Relaxed surfaces of Rh (R3m)

Miller indices refer to the conventional cell with roughly a = 5.4 Å, c = 96.9 Å. A slab's termination, or an adsorbate's site, needn't be the most stable one. Unless it was free, the lattice is the bulk crystal's, which may come from another functional.

A (10-11) slab (Rh171), relaxed in r2SCAN with the first 65 atoms held:
171
Lattice="5.3664 0 0 -2.6832 32.3194 0 0 0 28.1271" pbc="T T F"
Rh 2.683 2.01 11.608
Rh -1.341 19.561 11.603
Rh 1.341 19.561 11.603
Rh 0 1.956 11.673
Rh 0 30.532 11.812
Rh 2.683 30.594 11.85
Rh 1.342 12.981 11.919
Rh 4.025 12.981 11.919
Rh 1.344 6.402 12.237
Rh 4.022 6.402 12.237
Rh 0 23.982 12.168
Rh 2.683 23.988 12.167
Rh 0 17.403 12.482
Rh 2.683 17.407 12.482
Rh -1.348 28.411 12.726
Rh 1.348 28.411 12.726
Rh 0 10.822 12.799
Rh 2.683 10.834 12.798
Rh -1.342 21.829 13.045
Rh 1.342 21.829 13.045
Rh 0 4.242 13.104
Rh 2.683 4.271 13.113
Rh 2.683 0.221 13.307
Rh 1.341 15.25 13.362
Rh 4.026 15.25 13.362
Rh 0 26.272 13.608
Rh 2.683 26.252 13.602
Rh 1.341 8.67 13.678
Rh 4.026 8.67 13.678
Rh 0 19.67 13.925
Rh 2.683 19.672 13.925
Rh 1.287 2.125 14.022
Rh 4.079 2.125 14.022
Rh 0 13.091 14.24
Rh 2.683 13.092 14.24
Rh -1.377 30.646 14.194
Rh 1.377 30.646 14.194
Rh -1.341 24.094 14.488
Rh 1.341 24.094 14.488
Rh 0 6.488 14.557
Rh 2.683 6.513 14.553
Rh -1.342 17.515 14.804
Rh 1.342 17.515 14.804
Rh 1.341 10.933 15.119
Rh 4.025 10.933 15.119
Rh 0 28.522 15.058
Rh 2.683 28.469 15.053
Rh 1.35 4.355 15.44
Rh 4.016 4.355 15.44
Rh 0 21.94 15.367
Rh 2.683 21.936 15.367
Rh 0 15.361 15.681
Rh 2.683 15.356 15.683
Rh -1.336 26.364 15.933
Rh 1.336 26.364 15.933
Rh 0 8.782 15.997
Rh 2.683 8.778 15.998
Rh 0 2.232 16.25
Rh -1.342 19.784 16.246
Rh 1.342 19.784 16.246
Rh 2.683 2.179 16.315
Rh 0 30.817 16.492
Rh 2.683 30.754 16.454
Rh 1.342 13.204 16.561
Rh 4.025 13.204 16.561
Rh 1.342 12.702 7.409
Rh 4.024 12.702 7.409
Rh 0 30.233 7.421
Rh 2.683 30.231 7.376
Rh 1.341 6.122 7.733
Rh 4.026 6.122 7.733
Rh 0 23.699 7.662
Rh 2.683 23.708 7.663
Rh 0 17.138 7.973
Rh 2.683 17.137 7.973
Rh 0 10.599 8.222
Rh 2.683 10.596 8.224
Rh -1.333 28.143 8.18
Rh 1.333 28.143 8.18
Rh 0 4.023 8.52
Rh 2.683 4.025 8.504
Rh -1.343 21.588 8.472
Rh 1.343 21.588 8.472
Rh 0 0.094 8.559
Rh 1.342 15.019 8.69
Rh 4.025 15.019 8.69
Rh 0 26.016 8.914
Rh 2.683 26.024 8.937
Rh 1.341 8.457 8.993
Rh 4.025 8.457 8.993
Rh 0 19.447 9.241
Rh 2.683 19.445 9.235
Rh 1.403 1.907 9.376
Rh 3.964 1.907 9.376
Rh 0 12.886 9.62
Rh 2.683 12.887 9.619
Rh -1.337 30.493 9.611
Rh 1.337 30.493 9.611
Rh 0 6.306 9.94
Rh 2.683 6.288 9.949
Rh -1.34 23.861 9.876
Rh 1.34 23.861 9.876
Rh -1.342 17.292 10.183
Rh 1.342 17.292 10.183
Rh 0 28.263 10.43
Rh 2.683 28.289 10.441
Rh 1.343 10.694 10.506
Rh 4.024 10.694 10.506
Rh 1.336 4.12 10.821
Rh 4.031 4.12 10.821
Rh 0 21.69 10.755
Rh 2.683 21.691 10.757
Rh 0 15.125 11.049
Rh 2.683 15.128 11.049
Rh 0 8.549 11.349
Rh 2.683 8.549 11.346
Rh -1.344 26.129 11.275
Rh 1.344 26.129 11.275
Rh 0 24.216 16.817
Rh 2.683 24.206 16.812
Rh 1.339 6.652 16.886
Rh 4.028 6.652 16.886
Rh 0 17.639 17.115
Rh 2.683 17.635 17.115
Rh -1.335 28.617 17.336
Rh 1.335 28.617 17.336
Rh 0 11.085 17.406
Rh 2.683 11.08 17.404
Rh 0 4.532 17.729
Rh 2.683 4.511 17.715
Rh -1.341 22.065 17.659
Rh 1.341 22.065 17.659
Rh 0 0.434 17.958
Rh 1.342 15.472 17.981
Rh 4.025 15.472 17.981
Rh 0 26.448 18.227
Rh 2.683 26.444 18.218
Rh 1.342 8.921 18.286
Rh 4.024 8.921 18.286
Rh 0 19.875 18.545
Rh 2.683 19.871 18.545
Rh 1.382 2.371 18.64
Rh 3.984 2.371 18.64
Rh -1.324 30.78 18.771
Rh 1.324 30.78 18.771
Rh 0 13.321 18.924
Rh 2.683 13.32 18.928
Rh 0 6.77 19.22
Rh 2.683 6.771 19.228
Rh -1.342 24.284 19.169
Rh 1.342 24.284 19.169
Rh -1.342 17.741 19.474
Rh 1.342 17.741 19.474
Rh 2.683 28.689 19.632
Rh 1.341 11.181 19.693
Rh 4.025 11.181 19.693
Rh 0 28.664 19.656
Rh 0 22.15 19.947
Rh 2.683 22.154 19.944
Rh 1.343 4.677 19.999
Rh 4.023 4.677 19.999
Rh 0 15.625 20.193
Rh 2.683 15.624 20.192
Rh -1.352 26.584 20.445
Rh 1.352 26.584 20.445
Rh 0 9.066 20.507
Rh 2.683 9.073 20.506
Rh 0 2.625 20.791
Rh 2.683 2.629 20.815
Rh -1.342 20.048 20.759
Rh 1.342 20.048 20.759

A (10-11) slab (Rh171), relaxed in r2SCAN with the first 69 atoms held:
171
Lattice="5.3664 0 0 -2.6832 32.3194 0 0 0 28.3358" pbc="T T F"
Rh -1.348 26.141 11.5
Rh 1.348 26.141 11.5
Rh 0 8.555 11.565
Rh 2.683 8.559 11.564
Rh 2.683 2.01 11.816
Rh -1.341 19.561 11.812
Rh 1.341 19.561 11.812
Rh 0 1.956 11.882
Rh 0 30.532 12.021
Rh 1.342 12.981 12.128
Rh 4.025 12.981 12.128
Rh 2.683 30.594 12.058
Rh 1.344 6.402 12.445
Rh 4.022 6.402 12.445
Rh 0 23.982 12.376
Rh 2.683 23.988 12.375
Rh 0 17.403 12.691
Rh 2.683 17.407 12.691
Rh -1.348 28.411 12.935
Rh 1.348 28.411 12.935
Rh 0 10.822 13.008
Rh 2.683 10.834 13.006
Rh 0 4.242 13.313
Rh 2.683 4.271 13.321
Rh -1.342 21.829 13.254
Rh 1.342 21.829 13.254
Rh 2.683 0.221 13.516
Rh 1.341 15.25 13.571
Rh 4.026 15.25 13.571
Rh 0 26.272 13.817
Rh 2.683 26.252 13.811
Rh 1.341 8.67 13.886
Rh 4.026 8.67 13.886
Rh 0 19.67 14.133
Rh 2.683 19.672 14.133
Rh 1.287 2.125 14.231
Rh 4.079 2.125 14.231
Rh 0 13.091 14.449
Rh 2.683 13.092 14.449
Rh -1.377 30.646 14.402
Rh 1.377 30.646 14.402
Rh -1.341 24.094 14.696
Rh 1.341 24.094 14.696
Rh 0 6.488 14.766
Rh 2.683 6.513 14.761
Rh -1.342 17.515 15.013
Rh 1.342 17.515 15.013
Rh 1.341 10.933 15.328
Rh 4.025 10.933 15.328
Rh 0 28.522 15.267
Rh 2.683 28.469 15.262
Rh 1.35 4.355 15.649
Rh 4.016 4.355 15.649
Rh 0 21.94 15.576
Rh 2.683 21.936 15.576
Rh 0 15.361 15.89
Rh 2.683 15.356 15.891
Rh -1.336 26.364 16.142
Rh 1.336 26.364 16.142
Rh 0 8.782 16.206
Rh 2.683 8.778 16.207
Rh 0 2.232 16.458
Rh 2.683 2.179 16.524
Rh -1.342 19.784 16.454
Rh 1.342 19.784 16.454
Rh 0 30.817 16.7
Rh 2.683 30.754 16.663
Rh 1.342 13.204 16.77
Rh 4.025 13.204 16.77
Rh -1.342 19.281 7.3
Rh 1.342 19.281 7.3
Rh 1.342 12.707 7.617
Rh 4.024 12.707 7.617
Rh 0 30.225 7.63
Rh 2.683 30.226 7.586
Rh 1.34 6.122 7.945
Rh 4.026 6.122 7.945
Rh 0 23.71 7.872
Rh 2.683 23.717 7.873
Rh 0 17.174 8.116
Rh 2.683 17.173 8.116
Rh 0 10.6 8.433
Rh 2.683 10.597 8.434
Rh -1.333 28.137 8.389
Rh 1.333 28.137 8.389
Rh -1.343 21.592 8.581
Rh 1.343 21.592 8.581
Rh 0 4.023 8.731
Rh 2.683 4.026 8.715
Rh 0 0.093 8.762
Rh 1.342 15.035 8.889
Rh 4.025 15.035 8.889
Rh 0 26.006 9.13
Rh 1.341 8.458 9.203
Rh 4.025 8.458 9.203
Rh 2.683 26.012 9.15
Rh 0 19.461 9.511
Rh 2.683 19.46 9.511
Rh 1.402 1.906 9.585
Rh 3.965 1.906 9.585
Rh 0 12.877 9.827
Rh 2.683 12.877 9.827
Rh -1.338 30.496 9.821
Rh 1.338 30.496 9.821
Rh -1.34 23.855 10.086
Rh 1.34 23.855 10.086
Rh 0 6.31 10.15
Rh 2.683 6.293 10.159
Rh -1.342 17.269 10.399
Rh 1.342 17.269 10.399
Rh 0 28.267 10.636
Rh 2.683 28.294 10.646
Rh 1.343 10.696 10.717
Rh 4.024 10.696 10.717
Rh 0 21.699 10.94
Rh 2.683 21.7 10.941
Rh 1.336 4.122 11.03
Rh 4.031 4.122 11.03
Rh 0 15.122 11.242
Rh 2.683 15.125 11.241
Rh 0 24.212 17.011
Rh 2.683 24.203 17.004
Rh 1.339 6.653 17.093
Rh 4.027 6.653 17.093
Rh 0 17.647 17.3
Rh 2.683 17.644 17.3
Rh -1.334 28.615 17.548
Rh 1.334 28.615 17.548
Rh 0 11.085 17.615
Rh 2.683 11.079 17.613
Rh 0 4.532 17.936
Rh 2.683 4.511 17.924
Rh -1.341 22.041 17.874
Rh 1.341 22.041 17.874
Rh 0 0.432 18.171
Rh 1.341 15.461 18.188
Rh 4.025 15.461 18.188
Rh 0 26.435 18.436
Rh 2.683 26.433 18.428
Rh 1.342 8.92 18.495
Rh 4.024 8.92 18.495
Rh 1.382 2.371 18.847
Rh 3.985 2.371 18.847
Rh 0 19.886 18.817
Rh 2.683 19.885 18.819
Rh -1.323 30.776 18.979
Rh 1.323 30.776 18.979
Rh 0 13.31 19.129
Rh 2.683 13.309 19.132
Rh 0 6.769 19.427
Rh 2.683 6.769 19.436
Rh -1.343 24.297 19.368
Rh 1.343 24.297 19.368
Rh -1.342 17.742 19.584
Rh 1.342 17.742 19.584
Rh 2.683 28.686 19.843
Rh 1.341 11.177 19.902
Rh 4.025 11.177 19.902
Rh 0 28.661 19.865
Rh 0 22.183 20.088
Rh 2.683 22.184 20.086
Rh 1.343 4.676 20.207
Rh 4.023 4.676 20.207
Rh 0 15.631 20.399
Rh 2.683 15.63 20.398
Rh 0 9.063 20.717
Rh 2.683 9.069 20.716
Rh -1.35 26.583 20.654
Rh 1.35 26.583 20.654
Rh 0 2.624 21
Rh 2.683 2.628 21.022

A (10-14) slab (Rh171), relaxed in r2SCAN with the first 57 atoms held:
171
Lattice="5.3664 0 0 0 32.8716 0 0 0 27.3659" pbc="T T F"
Rh 0 30.67 11.734
Rh 1.348 26.25 11.839
Rh 4.019 26.25 11.839
Rh 2.683 30.737 11.762
Rh 0 21.786 11.903
Rh 2.683 21.791 11.903
Rh 0 12.872 12.037
Rh 2.683 12.871 12.037
Rh 1.341 17.33 11.97
Rh 4.025 17.33 11.97
Rh 1.342 8.415 12.104
Rh 4.024 8.415 12.104
Rh 0 3.98 12.166
Rh 2.683 3.951 12.162
Rh 0 -0.002 12.93
Rh 1.348 28.699 12.939
Rh 4.019 28.699 12.939
Rh 0 24.237 13.011
Rh 2.683 24.242 13.009
Rh 0 15.317 13.145
Rh 2.683 15.322 13.143
Rh 1.341 19.78 13.077
Rh 4.025 19.78 13.077
Rh 1.342 10.859 13.212
Rh 4.024 10.859 13.212
Rh 0 6.403 13.275
Rh 2.683 6.379 13.283
Rh 1.396 1.985 13.37
Rh 3.971 1.985 13.37
Rh 0 26.706 14.114
Rh 2.683 26.686 14.11
Rh 1.377 31.119 14.076
Rh 3.99 31.119 14.076
Rh 1.342 22.228 14.184
Rh 4.024 22.228 14.184
Rh 1.342 13.31 14.319
Rh 4.025 13.31 14.319
Rh 0 17.768 14.251
Rh 2.683 17.771 14.251
Rh 0 8.849 14.386
Rh 2.683 8.853 14.385
Rh 1.333 4.392 14.458
Rh 4.033 4.392 14.458
Rh 0 29.139 15.231
Rh 2.683 29.085 15.234
Rh 1.341 24.674 15.292
Rh 4.025 24.674 15.292
Rh 1.341 15.76 15.427
Rh 4.026 15.76 15.427
Rh 0 20.215 15.359
Rh 2.683 20.218 15.359
Rh 0 11.297 15.495
Rh 2.683 11.309 15.492
Rh 0 2.361 15.632
Rh 2.683 2.405 15.56
Rh 1.344 6.842 15.562
Rh 4.022 6.842 15.562
Rh 1.344 25.35 7.423
Rh 4.023 25.35 7.423
Rh 2.683 29.739 7.371
Rh 0 29.774 7.412
Rh 1.342 16.427 7.548
Rh 4.024 16.427 7.548
Rh 0 20.882 7.479
Rh 2.683 20.884 7.479
Rh 0 11.967 7.618
Rh 2.683 11.967 7.617
Rh 1.34 7.505 7.686
Rh 4.027 7.505 7.686
Rh 0 3.038 7.758
Rh 2.683 3.02 7.77
Rh 2.683 32.051 8.215
Rh 0 23.343 8.419
Rh 2.683 23.344 8.419
Rh 1.335 27.782 8.358
Rh 4.031 27.782 8.358
Rh 0 14.428 8.544
Rh 2.683 14.427 8.545
Rh 1.341 18.885 8.48
Rh 4.025 18.885 8.48
Rh 1.34 9.969 8.612
Rh 4.027 9.969 8.612
Rh 0 5.502 8.702
Rh 2.683 5.509 8.678
Rh 1.286 1.064 8.827
Rh 4.081 1.064 8.827
Rh 1.342 21.365 9.639
Rh 4.024 21.365 9.639
Rh 0 25.808 9.584
Rh 2.683 25.831 9.593
Rh 1.336 30.307 9.561
Rh 4.031 30.307 9.561
Rh 0 16.91 9.71
Rh 2.683 16.909 9.709
Rh 0 7.99 9.841
Rh 2.683 7.992 9.844
Rh 1.341 12.452 9.779
Rh 4.025 12.452 9.779
Rh 1.348 3.536 9.924
Rh 4.019 3.536 9.924
Rh 1.342 23.792 10.744
Rh 4.025 23.792 10.744
Rh 0 28.246 10.654
Rh 2.683 28.281 10.674
Rh 0 19.342 10.807
Rh 2.683 19.341 10.806
Rh 0 10.431 10.938
Rh 2.683 10.423 10.939
Rh 1.342 14.885 10.873
Rh 4.024 14.885 10.873
Rh 0 1.515 11.01
Rh 1.341 5.967 11.009
Rh 4.025 5.967 11.009
Rh 2.683 1.45 11.098
Rh 2.683 31.549 16.261
Rh 0 31.631 16.262
Rh 1.336 27.118 16.386
Rh 4.031 27.118 16.386
Rh 1.342 18.204 16.522
Rh 4.024 18.204 16.522
Rh 0 22.661 16.453
Rh 2.683 22.66 16.455
Rh 0 13.752 16.59
Rh 2.683 13.751 16.589
Rh 0 4.831 16.717
Rh 2.683 4.854 16.725
Rh 1.342 9.303 16.65
Rh 4.024 9.303 16.65
Rh 2.683 0.844 17.525
Rh 1.336 29.521 17.479
Rh 4.031 29.521 17.479
Rh 1.341 20.638 17.617
Rh 4.025 20.638 17.617
Rh 0 25.1 17.554
Rh 2.683 25.089 17.554
Rh 0 16.183 17.685
Rh 2.683 16.182 17.684
Rh 0 7.276 17.806
Rh 2.683 7.282 17.808
Rh 1.342 11.731 17.751
Rh 4.024 11.731 17.751
Rh 1.291 2.869 17.909
Rh 4.075 2.869 17.909
Rh 1.287 31.922 18.534
Rh 4.079 31.922 18.534
Rh 0 27.549 18.694
Rh 2.683 27.546 18.696
Rh 0 18.664 18.849
Rh 1.341 23.113 18.78
Rh 4.025 23.113 18.78
Rh 1.341 14.213 18.919
Rh 4.025 14.213 18.919
Rh 2.683 18.663 18.854
Rh 0 9.768 18.98
Rh 2.683 9.767 18.975
Rh 1.348 5.357 19.051
Rh 4.019 5.357 19.051
Rh 2.683 29.999 19.636
Rh 1.342 25.558 19.721
Rh 4.025 25.558 19.721
Rh 0 29.935 19.692
Rh 1.341 16.666 19.847
Rh 4.025 16.666 19.847
Rh 0 21.12 19.78
Rh 2.683 21.119 19.779
Rh 0 12.218 19.912
Rh 2.683 12.219 19.916
Rh 0 3.418 20.031
Rh 2.683 3.402 20.008
Rh 1.339 7.781 19.978
Rh 4.027 7.781 19.978

A (10-17) slab (Rh171), relaxed in r2SCAN with the first 77 atoms held:
171
Lattice="5.3664 0 0 -2.6832 34.0549 0 0 0 28.7881" pbc="T T F"
Rh 0 13.732 11.469
Rh 2.683 13.728 11.472
Rh -1.341 20.716 11.576
Rh 1.341 20.716 11.576
Rh 0 27.652 11.697
Rh 2.683 27.705 11.687
Rh 0 2.332 12.021
Rh 2.683 2.362 12.022
Rh 1.341 9.319 12.136
Rh 4.025 9.319 12.136
Rh 0 16.308 12.239
Rh 2.683 16.305 12.24
Rh -1.342 23.288 12.346
Rh 1.342 23.288 12.346
Rh 0 30.233 12.422
Rh 2.683 30.304 12.441
Rh 0 4.889 12.807
Rh 2.683 4.912 12.796
Rh 1.342 11.896 12.904
Rh 4.025 11.896 12.904
Rh 0 18.881 13.01
Rh 2.683 18.879 13.01
Rh -1.348 25.867 13.118
Rh 1.348 25.867 13.118
Rh 0 32.573 13.313
Rh 1.287 0.546 13.482
Rh 4.079 0.546 13.482
Rh 0 7.488 13.567
Rh 2.683 7.485 13.569
Rh 1.343 14.473 13.674
Rh 4.024 14.473 13.674
Rh 0 21.452 13.78
Rh 2.683 21.456 13.779
Rh -1.348 28.442 13.88
Rh 1.348 28.442 13.88
Rh 1.35 3.077 14.238
Rh 4.016 3.077 14.238
Rh 0 10.071 14.335
Rh 2.683 10.059 14.339
Rh -1.341 17.045 14.444
Rh 1.341 17.045 14.444
Rh 0 24.029 14.549
Rh 2.683 24.034 14.547
Rh -1.377 30.992 14.682
Rh 1.377 30.992 14.682
Rh 1.339 5.654 15.003
Rh 4.028 5.654 15.003
Rh 0 12.636 15.107
Rh 2.683 12.635 15.107
Rh -1.341 19.621 15.212
Rh 1.341 19.621 15.212
Rh 0 26.624 15.311
Rh 2.683 26.604 15.311
Rh 0 1.256 15.596
Rh 2.683 1.222 15.673
Rh 1.342 8.229 15.771
Rh 4.024 8.229 15.771
Rh 0 15.207 15.878
Rh 2.683 15.212 15.875
Rh -1.342 22.196 15.981
Rh 1.342 22.196 15.981
Rh 2.683 29.132 16.103
Rh 0 29.185 16.092
Rh 0 3.842 16.427
Rh 2.683 3.812 16.427
Rh 1.342 10.798 16.541
Rh 4.024 10.798 16.541
Rh 0 17.785 16.646
Rh 2.683 17.788 16.645
Rh -1.341 24.768 16.751
Rh 1.341 24.768 16.751
Rh 2.683 31.713 16.827
Rh 0 31.783 16.846
Rh 0 6.392 17.201
Rh 2.683 6.369 17.213
Rh 1.342 13.376 17.31
Rh 4.025 13.376 17.31
Rh -1.342 19.232 7.312
Rh 1.342 19.232 7.312
Rh 0 26.21 7.441
Rh 2.683 26.206 7.422
Rh 0 14.817 7.978
Rh 2.683 14.817 7.979
Rh -1.342 21.795 8.026
Rh 1.342 21.795 8.026
Rh 0 28.78 8.178
Rh 2.683 28.763 8.163
Rh 1.341 10.401 8.645
Rh 4.026 10.401 8.645
Rh 0 17.374 8.572
Rh 2.683 17.375 8.571
Rh -1.341 24.347 8.659
Rh 1.341 24.347 8.659
Rh 2.683 31.156 8.82
Rh 1.341 12.967 9.228
Rh 4.025 12.967 9.228
Rh -1.27 33.117 9.166
Rh 1.27 33.117 9.166
Rh 0 5.987 9.304
Rh 2.683 5.991 9.309
Rh 0 19.982 9.397
Rh 2.683 19.983 9.398
Rh -1.337 26.958 9.516
Rh 1.337 26.958 9.516
Rh 1.319 1.543 9.923
Rh 4.048 1.543 9.923
Rh 0 8.553 9.898
Rh 2.683 8.556 9.89
Rh 1.341 15.591 10.056
Rh 4.025 15.591 10.056
Rh 0 22.582 10.149
Rh 2.683 22.583 10.147
Rh -1.325 29.57 10.314
Rh 1.325 29.57 10.314
Rh 1.347 4.131 10.564
Rh 4.019 4.131 10.564
Rh 0 11.178 10.717
Rh 2.683 11.179 10.719
Rh -1.342 18.157 10.811
Rh 1.342 18.157 10.811
Rh 0 25.111 10.905
Rh 2.683 25.13 10.905
Rh 0 33.801 11.206
Rh 2.683 33.725 11.311
Rh 1.34 6.761 11.38
Rh 4.027 6.761 11.38
Rh 0 20.338 17.4
Rh 2.683 20.341 17.398
Rh -1.335 27.347 17.499
Rh 1.335 27.347 17.499
Rh 0 -0.001 17.805
Rh 1.405 2.017 17.91
Rh 3.961 2.017 17.91
Rh 0 8.965 17.958
Rh 2.683 8.963 17.96
Rh 1.342 15.93 18.064
Rh 4.025 15.93 18.064
Rh 0 22.98 18.219
Rh 2.683 22.974 18.228
Rh -1.335 29.933 18.313
Rh 1.335 29.933 18.313
Rh 1.338 4.572 18.61
Rh 4.029 4.572 18.61
Rh 0 11.525 18.731
Rh 2.683 11.527 18.732
Rh -1.342 18.551 18.888
Rh 1.342 18.551 18.888
Rh 0 25.536 18.873
Rh 2.683 25.524 18.874
Rh -1.253 32.381 18.97
Rh 1.253 32.381 18.97
Rh 1.342 7.162 19.37
Rh 4.024 7.162 19.37
Rh 2.683 14.137 19.546
Rh -1.34 21.124 19.471
Rh 1.34 21.124 19.471
Rh 0 14.141 19.551
Rh 0 28.097 19.593
Rh 2.683 28.109 19.575
Rh 0 2.822 20.006
Rh 2.683 2.854 20.032
Rh 0 16.704 20.14
Rh 2.683 16.703 20.142
Rh 1.341 9.737 20.202
Rh 4.025 9.737 20.202
Rh 0 5.35 20.744
Rh 2.683 5.355 20.754
Rh 1.341 12.296 20.811
Rh 4.025 12.296 20.811
Rh 0 7.873 21.476
Rh 2.683 7.874 21.474

A (10-17) slab (Rh171), relaxed in r2SCAN with the first 64 atoms held:
171
Lattice="5.3664 0 0 -2.6832 34.0549 0 0 0 27.4527" pbc="T T F"
Rh 2.683 1.222 11.373
Rh 1.342 8.229 11.472
Rh 4.024 8.229 11.472
Rh 0 15.207 11.578
Rh 2.683 15.212 11.576
Rh -1.342 22.196 11.682
Rh 1.342 22.196 11.682
Rh 2.683 29.132 11.804
Rh 0 29.185 11.793
Rh 0 3.842 12.128
Rh 2.683 3.812 12.127
Rh 1.342 10.798 12.242
Rh 4.024 10.798 12.242
Rh 0 17.785 12.346
Rh 2.683 17.788 12.346
Rh -1.341 24.768 12.452
Rh 1.341 24.768 12.452
Rh 2.683 31.713 12.528
Rh 0 31.783 12.547
Rh 0 6.392 12.902
Rh 2.683 6.369 12.913
Rh 1.342 13.376 13.01
Rh 4.025 13.376 13.01
Rh 0 20.359 13.116
Rh 2.683 20.361 13.116
Rh -1.336 27.347 13.224
Rh 1.336 27.347 13.224
Rh 0 -0.002 13.419
Rh 1.396 2.026 13.588
Rh 3.971 2.026 13.588
Rh 0 8.965 13.675
Rh 2.683 8.968 13.673
Rh 1.341 15.952 13.78
Rh 4.026 15.952 13.78
Rh 0 22.936 13.885
Rh 2.683 22.932 13.886
Rh -1.336 29.922 13.986
Rh 1.336 29.922 13.986
Rh 1.333 4.557 14.344
Rh 4.033 4.557 14.344
Rh 0 11.539 14.446
Rh 2.683 11.551 14.441
Rh -1.342 18.525 14.55
Rh 1.342 18.525 14.55
Rh 0 25.514 14.653
Rh 2.683 25.509 14.656
Rh -1.307 32.472 14.788
Rh 1.307 32.472 14.788
Rh 1.344 7.133 15.109
Rh 4.022 7.133 15.109
Rh 0 14.115 15.214
Rh 2.683 14.116 15.213
Rh -1.342 21.101 15.318
Rh 1.342 21.101 15.318
Rh 0 28.084 15.417
Rh 2.683 28.104 15.417
Rh 2.683 2.736 15.702
Rh 0 2.702 15.779
Rh 1.341 9.709 15.877
Rh 4.026 9.709 15.877
Rh 0 16.692 15.981
Rh 2.683 16.687 15.984
Rh -1.341 23.676 16.087
Rh 1.341 23.676 16.087
Rh 0 13.735 7.311
Rh 2.683 13.735 7.309
Rh -1.341 20.711 7.413
Rh 1.341 20.711 7.413
Rh 0 27.686 7.524
Rh 2.683 27.689 7.546
Rh 0 2.341 7.872
Rh 2.683 2.313 7.888
Rh 1.341 9.314 7.972
Rh 4.025 9.314 7.972
Rh 0 16.29 8.026
Rh 2.683 16.29 8.025
Rh -1.341 23.276 8.132
Rh 1.341 23.276 8.132
Rh 0 30.215 8.272
Rh 2.683 30.252 8.283
Rh 0 4.88 8.595
Rh 2.683 4.884 8.591
Rh 1.341 11.876 8.575
Rh 4.025 11.876 8.575
Rh 0 18.847 8.66
Rh 2.683 18.846 8.66
Rh -1.341 25.826 8.768
Rh 1.341 25.826 8.768
Rh 0 32.606 8.816
Rh 1.285 0.5 9.185
Rh 4.081 0.5 9.185
Rh 0 7.467 9.232
Rh 2.683 7.464 9.222
Rh 1.342 14.477 9.399
Rh 4.024 14.477 9.399
Rh 0 21.465 9.503
Rh 2.683 21.464 9.502
Rh -1.348 28.432 9.627
Rh 1.348 28.432 9.627
Rh 1.342 3.085 9.98
Rh 4.024 3.085 9.98
Rh 0 10.099 10.052
Rh 2.683 10.088 10.054
Rh -1.342 17.084 10.144
Rh 1.342 17.084 10.144
Rh 0 24.062 10.255
Rh 2.683 24.061 10.255
Rh -1.353 31.064 10.41
Rh 1.353 31.064 10.41
Rh 1.342 5.69 10.697
Rh 4.025 5.69 10.697
Rh 0 12.652 10.816
Rh 2.683 12.651 10.816
Rh -1.342 19.628 10.903
Rh 1.342 19.628 10.903
Rh 0 26.611 11.013
Rh 2.683 26.59 11.013
Rh 0 1.229 11.289
Rh 0 30.603 16.19
Rh 2.683 30.633 16.183
Rh 0 5.298 16.534
Rh 2.683 5.321 16.543
Rh 1.342 12.269 16.638
Rh 4.024 12.269 16.638
Rh 0 19.229 16.748
Rh 2.683 19.228 16.749
Rh -1.342 26.207 16.854
Rh 1.342 26.207 16.854
Rh 0 33.162 16.904
Rh 2.683 33.223 16.896
Rh 0 7.841 17.298
Rh 2.683 7.848 17.301
Rh 1.341 14.829 17.4
Rh 4.025 14.829 17.4
Rh 0 21.833 17.491
Rh 2.683 21.831 17.492
Rh -1.346 28.809 17.6
Rh 1.346 28.809 17.6
Rh 2.683 1.449 17.901
Rh 1.29 3.495 17.969
Rh 4.077 3.495 17.969
Rh 0 10.455 18.047
Rh 2.683 10.451 18.048
Rh -1.342 17.459 18.234
Rh 1.342 17.459 18.234
Rh 0 24.442 18.341
Rh 2.683 24.448 18.335
Rh -1.349 31.393 18.404
Rh 1.349 31.393 18.404
Rh 1.349 6.13 18.794
Rh 4.017 6.13 18.794
Rh 2.683 13.05 18.886
Rh 0 13.051 18.885
Rh -1.341 20.02 18.866
Rh 1.341 20.02 18.866
Rh 0 26.992 18.974
Rh 2.683 27.002 18.974
Rh -1.433 33.839 19.037
Rh 1.433 33.839 19.037
Rh 1.339 8.654 19.424
Rh 4.028 8.654 19.424
Rh 0 15.608 19.48
Rh 2.683 15.608 19.48
Rh -1.343 22.581 19.583
Rh 1.343 22.581 19.583
Rh 0 29.574 19.674
Rh 2.683 29.563 19.692
Rh 0 4.32 19.996
Rh 2.683 4.3 19.979
Rh 1.341 11.191 20.144
Rh 4.026 11.191 20.144
